Relaxed structures: P42/mnm IrO2(110) on P-4m2 CdZnTe2(001) [zincblende (100)]

2 cells of IrO2(110) on 2 of CdZnTe2(001), with [1-10] along [110]; the film is strained by −0.8% and −0.9% in the plane and +0.5% along its normal. The learned potential PET-MAD placed the film on the substrate, for up to three pairs of terminations. DFT then relaxed up to 6 Å on each side of the interface, with the rest of the substrate held and the rest of the film rigid, and the same atoms of each slab alone.

The interface (8 Cd, 16 Ir, 32 O, 16 Te and 8 Zn atoms), relaxed in r2SCAN+rVV10:
80
Lattice="4.4305 4.4305 0 -4.4305 4.4305 0 0 0 50.4" pbc="T T F"
Zn 2.218 2.222 7.087
Te -2.206 4.206 7.089
Te 2.222 4.668 7.092
Cd -4.42 4.427 8.87
Cd 0.008 4.429 8.873
Te 0.008 2.212 10.614
Te -0.007 6.645 10.616
Zn -2.215 2.215 12.065
Zn 2.215 2.215 12.065
Te -2.215 4.431 13.528
Te 2.215 4.431 13.528
Cd 0 0 15.255
Cd 0 4.431 15.255
Te 0 2.215 16.983
Te 0 6.646 16.983
Zn -2.215 2.215 18.445
Zn 2.215 2.215 18.445
Te -2.215 4.431 19.908
Te 2.215 4.431 19.908
Cd 0 0 21.636
Cd 0 4.431 21.636
Te 0 2.215 23.363
Te 0 6.646 23.363
Zn -2.215 2.215 24.826
Zn 2.215 2.215 24.826
Te -2.267 4.428 26.311
Te 2.096 4.441 26.294
Cd -0.138 0.396 27.946
Cd -0.155 4.45 28.148
Te 0.502 6.864 29.412
Te 0.695 2.348 29.81
Zn 2.766 5.909 30.337
O 2.11 4.37 31.261
O -0.275 6.423 31.308
O -2.095 2.409 32.329
O -4.251 4.603 32.414
Ir -0.076 2.146 32.462
Ir 3.22 3.273 32.565
O -0.38 4.092 32.556
Ir -2.308 4.368 32.602
Ir 0.974 5.444 32.575
O 1.872 1.897 32.653
O 2.118 4.378 33.785
O -0.121 6.574 33.789
O -0.24 2.041 34.461
O -2.488 4.215 34.518
Ir 0.904 0.974 35.716
O 2.277 2.336 35.7
Ir -1.304 3.179 35.717
Ir 2.023 4.295 35.73
O 0.06 4.55 35.691
Ir -0.193 6.512 35.732
O 3.975 4.036 35.759
O 1.761 6.248 35.759
O -0.198 2.078 36.949
O -2.413 4.293 36.949
O 2.02 4.299 37.685
O -0.195 6.514 37.685
O 0.059 0.122 38.942
O 1.763 1.825 38.897
Ir -0.195 2.084 38.916
O -2.156 2.337 38.942
Ir 3.126 3.189 38.913
O -0.452 4.04 38.897
Ir -2.41 4.3 38.916
Ir 0.911 5.404 38.913
O 1.986 4.266 40.119
O -0.229 6.481 40.119
O -0.162 2.12 40.864
O -2.377 4.335 40.864
Ir 2.059 4.343 42.038
Ir -0.156 6.558 42.038
Ir 0.951 1.018 42.124
Ir -1.264 3.234 42.124
O 4.011 4.077 42.145
O 1.796 6.293 42.145
O 2.323 2.389 42.173
O 0.108 4.604 42.173
O -0.167 2.115 43.281
O -2.383 4.33 43.281

The slab of P-4m2 CdZnTe2(001) [zincblende (100)] alone (8 Cd, 16 Te and 8 Zn atoms), relaxed in r2SCAN+rVV10:
32
Lattice="4.4305 4.4305 0 -4.4305 4.4305 0 0 0 35.84" pbc="T T F"
Zn 2.218 2.222 6.561
Te -2.206 4.206 6.562
Te 2.222 4.668 6.566
Cd -4.42 4.427 8.344
Cd 0.008 4.429 8.347
Te 0.008 2.212 10.088
Te -0.007 6.645 10.089
Zn -2.215 2.215 11.538
Zn 2.215 2.215 11.538
Te -2.215 4.431 13.001
Te 2.215 4.431 13.001
Cd 0 0 14.729
Cd 0 4.431 14.729
Te 0 2.215 16.456
Te 0 6.646 16.456
Zn -2.215 2.215 17.919
Zn 2.215 2.215 17.919
Te -2.215 4.431 19.382
Te 2.215 4.431 19.382
Cd 0 0 21.109
Cd 0 4.431 21.109
Te 0 2.215 22.837
Te 0 6.646 22.837
Zn -2.215 2.215 24.3
Zn 2.215 2.215 24.3
Te -2.215 4.422 25.754
Te 2.214 4.438 25.752
Cd 0.002 4.422 27.497
Cd 0.001 8.857 27.494
Te 0.226 2.208 29.279
Te -0.239 6.641 29.271
Zn 2.209 6.641 29.265

The strained slab of P42/mnm IrO2(110) alone (16 Ir and 32 O atoms), relaxed in r2SCAN+rVV10:
48
Lattice="4.4305 4.4305 0 -4.4305 4.4305 0 0 0 25.6" pbc="T T F"
O 2.04 4.325 6.827
O -0.176 6.54 6.827
O 0.087 0.157 7.984
O 1.783 1.853 7.996
O -2.128 2.372 7.984
Ir 3.15 3.22 8.002
O -0.433 4.068 7.996
Ir 0.935 5.436 8.002
Ir -0.172 2.114 8.086
Ir -2.387 4.329 8.086
O 2.035 4.32 9.244
O -0.18 6.535 9.244
O -0.218 2.066 9.997
O -2.433 4.281 9.997
Ir 0.911 0.98 11.21
O 2.277 2.347 11.189
Ir -1.304 3.195 11.21
O 3.975 4.044 11.208
Ir 2.02 4.304 11.195
O 0.062 4.562 11.189
O 1.76 6.26 11.208
Ir -0.196 6.52 11.195
O -0.197 2.086 12.432
O -2.413 4.301 12.432
O 2.021 4.307 13.168
O -0.194 6.522 13.168
O 0.059 0.13 14.425
O 1.764 1.833 14.38
Ir -0.194 2.092 14.399
O -2.156 2.345 14.425
Ir 3.127 3.197 14.396
O -0.452 4.048 14.38
Ir -2.409 4.308 14.399
Ir 0.911 5.412 14.396
O 1.987 4.274 15.602
O -0.228 6.489 15.602
O -0.162 2.128 16.347
O -2.377 4.343 16.347
Ir 2.06 4.351 17.521
Ir -0.155 6.566 17.521
Ir 0.952 1.026 17.608
Ir -1.264 3.242 17.608
O 4.012 4.085 17.628
O 1.796 6.301 17.628
O 2.324 2.397 17.656
O 0.108 4.612 17.656
O -0.167 2.123 18.765
O -2.382 4.338 18.765
